Relaxed structures: Pnma SrV2O6(001) on P42/nmc ZrO2(101)

2 cells of SrV2O6(001) on 3 of ZrO2(101), with [010] along [010]; the film is strained by −1.4% and −1.8% in the plane and +2.4% along its normal. The learned potential PET-MAD placed the film on the substrate, for up to three pairs of terminations. DFT then relaxed up to 6 Å on each side of the interface, with the rest of the substrate held and the rest of the film rigid, and the same atoms of each slab alone.

The interface (156 O, 12 Sr, 24 V and 42 Zr atoms), relaxed in r2SCAN+rVV10:
234
Lattice="3.5958 0 0 0 18.9695 0 0 0 53.76" pbc="T T F"
O 1.778 5.756 7.321
O 1.778 12.079 7.321
O 1.778 18.402 7.321
O 0.002 2.259 7.537
O 0.002 8.582 7.537
O 0.002 14.905 7.537
Zr 1.793 1.315 8.151
Zr 1.793 7.638 8.151
Zr 1.793 13.961 8.151
Zr 0.019 4.576 8.267
Zr 0.019 10.899 8.267
Zr 0.019 17.222 8.267
O 1.805 3.701 8.839
O 1.805 10.024 8.839
O 1.805 16.347 8.839
O 3.587 0.112 9.098
O 3.587 6.436 9.098
O 3.587 12.759 9.098
O 1.793 1.536 10.235
O 1.793 7.86 10.235
O 1.793 14.183 10.235
O 0.005 4.298 10.503
O 0.005 10.621 10.503
O 0.005 16.944 10.503
Zr 0.002 0.289 11.15
Zr 1.799 3.415 11.095
Zr 0.002 6.612 11.15
Zr 1.799 9.738 11.095
Zr 0.002 12.935 11.15
Zr 1.799 16.061 11.095
O 1.799 5.743 11.722
O 1.799 12.066 11.722
O 1.799 18.39 11.722
O 3.595 2.171 12.001
O 3.595 8.495 12.001
O 3.595 14.818 12.001
O 1.798 3.611 13.185
O 1.798 9.934 13.185
O 1.798 16.257 13.185
O 0 0.022 13.48
O 0 6.346 13.48
O 0 12.669 13.48
Zr 0 2.328 14.072
Zr 1.798 5.489 14.072
Zr 0 8.651 14.072
Zr 1.798 11.812 14.072
Zr 0 14.974 14.072
Zr 1.798 18.136 14.072
O 1.798 1.471 14.664
O 1.798 7.795 14.664
O 1.798 14.118 14.664
O 0 4.206 14.959
O 0 10.53 14.959
O 0 16.853 14.959
O 1.798 5.655 16.143
O 1.798 11.979 16.143
O 1.798 18.302 16.143
O 0 2.067 16.437
O 0 8.39 16.437
O 0 14.714 16.437
Zr 1.798 1.211 17.029
Zr 0 4.372 17.029
Zr 1.798 7.534 17.029
Zr 0 10.696 17.029
Zr 1.798 13.857 17.029
Zr 0 17.019 17.029
O 1.798 3.516 17.622
O 1.798 9.839 17.622
O 1.798 16.163 17.622
O 0 6.251 17.916
O 0 12.575 17.916
O 0 18.898 17.916
O 1.798 1.377 19.1
O 1.798 7.7 19.1
O 1.798 14.023 19.1
O 0 4.112 19.395
O 0 10.435 19.395
O 0 16.759 19.395
Zr 0 0.094 19.987
Zr 1.798 3.256 19.987
Zr 0 6.417 19.987
Zr 1.798 9.579 19.987
Zr 0 12.741 19.987
Zr 1.798 15.902 19.987
O 1.798 5.561 20.579
O 1.798 11.884 20.579
O 1.798 18.207 20.579
O 0 1.973 20.874
O 0 8.296 20.874
O 0 14.619 20.874
O 1.767 3.428 22.062
O 1.785 9.728 22.074
O 1.845 16.052 22.051
O 0.03 12.504 22.326
O 3.557 6.163 22.352
O 0.002 18.808 22.355
Zr 3.566 2.206 22.943
Zr 3.53 8.497 22.945
Zr 1.821 11.654 22.946
Zr 1.792 17.919 22.896
Zr 1.761 5.314 22.971
Zr 0.088 14.753 22.962
O 1.886 13.903 23.542
O 1.77 1.328 23.557
O 1.735 7.558 23.562
O 3.534 4.061 23.838
O 3.563 10.423 23.773
O 0.117 16.636 23.832
O 1.944 18.169 24.939
O 1.735 11.76 25.03
O 1.706 5.385 25.067
O 3.498 8.345 25.146
O 3.577 1.951 25.222
O 0.146 14.393 25.338
Zr 1.735 1.087 25.733
Zr 1.699 7.428 25.819
Zr 3.51 10.495 25.845
Zr 0.198 16.956 25.879
Zr 3.567 4.272 25.958
Zr 2.001 13.631 25.98
O 1.997 16.035 26.34
O 3.454 6.346 26.507
O 1.692 9.532 26.528
O 1.794 3.207 26.606
O 0.235 18.827 26.739
O 3.42 12.228 26.906
O 1.891 14.185 28.085
O 0.037 4.628 28.236
O 1.615 6.947 28.187
O 0.248 16.387 28.151
V 2.038 15.88 28.527
V 3.459 6.337 28.561
O 3.338 8.602 28.563
O 2.105 18.059 28.583
O 0.412 1.254 28.94
O 1.401 10.658 29.032
V 0.37 18.545 28.96
V 1.465 9 29.062
Sr 2.206 2.945 29.271
Sr 3.127 12.382 29.306
O 2.168 15.813 30.125
O 3.266 6.359 30.164
O 0.412 18.11 30.561
O 1.38 8.582 30.654
O 0.758 3.932 30.914
O 1.089 13.41 30.865
O 2.595 1.502 31.345
O 2.857 10.944 31.355
Sr 2.857 7.686 32.399
Sr 2.608 17.186 32.373
V 0.851 4.237 32.511
V 1.006 13.722 32.465
O 0.974 5.888 32.695
O 0.891 15.374 32.652
V 2.67 1.858 32.913
V 2.784 11.337 32.912
O 2.781 13.383 32.937
O 2.674 3.895 32.981
O 0.882 2.328 33.245
O 0.978 11.823 33.23
O 2.73 0.399 33.742
O 2.73 9.884 33.742
O 0.93 7.907 34.343
O 0.93 17.392 34.343
O 2.729 5.971 34.911
O 2.729 15.456 34.911
O 0.931 4.455 35.247
V 0.931 6.478 35.228
O 0.931 13.94 35.247
V 0.931 15.963 35.228
O 2.73 2.494 35.406
O 2.73 11.979 35.406
Sr 0.931 0.657 35.583
Sr 0.931 10.141 35.583
V 2.729 4.113 35.737
V 2.729 13.598 35.737
O 0.931 6.813 36.811
O 0.931 16.297 36.811
O 2.729 9.111 37.123
O 2.729 18.596 37.123
O 2.73 4.373 37.371
O 2.73 13.858 37.371
O 0.93 2.08 37.687
O 0.93 11.565 37.687
V 2.729 8.857 38.758
V 2.729 18.341 38.758
Sr 0.932 5.399 38.915
Sr 0.932 14.884 38.915
O 2.732 7.241 39.096
O 2.732 16.725 39.096
O 0.932 9.199 39.246
O 0.932 18.684 39.246
V 0.932 1.739 39.269
V 0.932 11.223 39.269
O 2.73 1.231 39.585
O 2.73 10.716 39.585
O 0.932 3.162 40.162
O 0.932 12.647 40.162
O 2.732 5.143 40.753
O 2.732 14.628 40.753
O 0.932 7.087 41.303
O 0.932 16.572 41.303
V 2.729 6.585 41.612
V 2.729 16.07 41.612
O 2.729 8.611 41.665
O 2.729 18.096 41.665
O 0.931 1.095 41.864
O 0.931 10.579 41.864
Sr 2.73 2.931 42.054
V 0.929 8.948 42.139
Sr 2.73 12.416 42.054
V 0.929 18.433 42.139
O 2.732 6.195 43.173
O 2.732 15.68 43.173
O 0.933 3.968 43.621
O 0.933 13.453 43.621
O 0.931 8.62 43.755
O 0.931 18.105 43.755
O 2.732 1.472 44.112
O 2.732 10.957 44.112
Sr 2.728 7.597 45.209
Sr 2.728 17.082 45.209
V 0.934 4.214 45.252
V 0.934 13.698 45.252
O 0.93 5.872 45.639
O 0.93 15.357 45.639
V 2.73 1.762 45.704
O 2.728 3.873 45.696
V 2.73 11.246 45.704
O 2.728 13.358 45.696
O 0.93 2.351 46.028
O 0.93 11.836 46.028
O 2.731 0.279 46.437
O 2.731 9.763 46.437

The strained slab of Pnma SrV2O6(001) alone (72 O, 12 Sr and 24 V atoms), relaxed in r2SCAN+rVV10:
108
Lattice="3.5958 0 0 0 18.9695 0 0 0 32" pbc="T T F"
O 2.732 5.008 6.816
O 2.729 14.493 6.816
O 0.934 7.082 7.229
O 0.932 16.567 7.229
O 0.932 1.121 7.634
V 2.732 6.488 7.557
O 2.732 8.605 7.554
O 0.934 10.605 7.634
V 2.73 15.972 7.557
O 2.73 18.09 7.554
Sr 2.73 2.84 8.029
V 0.932 8.944 8.011
Sr 2.732 12.325 8.029
V 0.931 18.429 8.011
O 2.732 6.201 9.149
O 2.73 15.685 9.149
O 0.932 3.871 9.49
O 0.933 13.356 9.49
O 0.932 8.703 9.64
O 0.931 18.188 9.64
O 2.73 1.431 10.07
O 2.731 10.916 10.07
V 0.932 4.193 11.109
V 0.932 13.678 11.109
Sr 2.729 7.665 11.191
Sr 2.729 17.15 11.191
O 0.932 5.824 11.394
O 0.932 15.308 11.394
V 2.73 1.825 11.63
O 2.73 3.854 11.589
V 2.73 11.31 11.63
O 2.73 13.338 11.589
O 0.932 2.324 11.938
O 0.932 11.809 11.938
O 2.73 0.386 12.493
O 2.73 9.871 12.493
O 0.93 7.894 13.094
O 0.93 17.379 13.094
O 2.729 5.958 13.662
O 2.729 15.443 13.662
O 0.931 4.442 13.998
V 0.931 6.465 13.979
O 0.931 13.927 13.998
V 0.931 15.95 13.979
O 2.73 2.481 14.156
O 2.73 11.966 14.156
Sr 0.931 0.644 14.334
Sr 0.931 10.128 14.334
V 2.729 4.1 14.488
V 2.729 13.585 14.488
O 0.931 6.8 15.562
O 0.931 16.284 15.562
O 2.729 9.098 15.874
O 2.729 18.583 15.874
O 2.73 4.36 16.122
O 2.73 13.845 16.122
O 0.931 2.067 16.438
O 0.931 11.552 16.438
V 2.729 8.844 17.509
V 2.729 18.328 17.509
Sr 0.932 5.386 17.666
Sr 0.932 14.871 17.666
O 2.732 7.228 17.846
O 2.732 16.712 17.846
V 0.932 1.726 18.02
O 0.932 9.186 17.997
V 0.932 11.21 18.02
O 0.932 18.671 17.997
O 2.73 1.218 18.336
O 2.73 10.703 18.336
O 0.932 3.149 18.913
O 0.932 12.634 18.913
O 2.732 5.13 19.504
O 2.732 14.615 19.504
O 0.932 7.074 20.053
O 0.932 16.559 20.053
V 2.729 6.572 20.362
O 2.729 8.598 20.416
V 2.729 16.057 20.362
O 2.729 18.083 20.416
O 0.931 1.082 20.615
O 0.931 10.566 20.615
Sr 2.73 2.918 20.805
Sr 2.73 12.403 20.805
V 0.93 8.935 20.89
V 0.93 18.42 20.89
O 2.732 6.182 21.924
O 2.732 15.667 21.924
O 0.934 3.955 22.372
O 0.934 13.44 22.372
O 0.932 8.607 22.506
O 0.932 18.092 22.506
O 2.732 1.459 22.863
O 2.732 10.944 22.863
V 0.934 4.201 24.003
Sr 2.728 7.584 23.96
V 0.934 13.685 24.003
Sr 2.728 17.069 23.96
O 2.728 3.86 24.447
O 0.93 5.859 24.39
O 2.728 13.345 24.447
O 0.93 15.344 24.39
V 2.73 1.749 24.455
V 2.73 11.233 24.455
O 0.93 2.338 24.778
O 0.93 11.823 24.778
O 2.731 0.266 25.188
O 2.731 9.75 25.188
